Relaxed crystal structures

Mn3RhC (Pm-3m), relaxed in r2SCAN:
{"group": "Pm-3m", "cell": {"a": 3.94}, "sites": [["Mn", "3c", 0, 0.5, 0.5], ["Rh", "1a", 0, 0, 0], ["C", "1b", 0.5, 0.5, 0.5]]}

Mn3PtC (P4/mmm), relaxed in r2SCAN:
{"group": "P4/mmm", "cell": {"a": 2.895, "c": 7.566}, "sites": [["Pt", "1a", 0, 0, 0], ["Mn", "2h", 0.5, 0.5, 0.2331], ["Mn", "1b", 0, 0, 0.5], ["C", "1d", 0.5, 0.5, 0.5]]}

Mn3CBi (Pm-3m), relaxed in r2SCAN:
{"group": "Pm-3m", "cell": {"a": 4.198}, "sites": [["Mn", "3c", 0, 0.5, 0.5], ["Bi", "1a", 0, 0, 0], ["C", "1b", 0.5, 0.5, 0.5]]}

Mn3CAs (I4/mcm), relaxed in r2SCAN:
{"group": "I4/mcm", "cell": {"a": 5.372, "c": 8.502}, "sites": [["Mn", "4a", 0, 0, 0.25], ["Mn", "8h", 0.1763, 0.6763, 0], ["As", "4b", 0, 0.5, 0.25], ["C", "4c", 0, 0, 0]]}
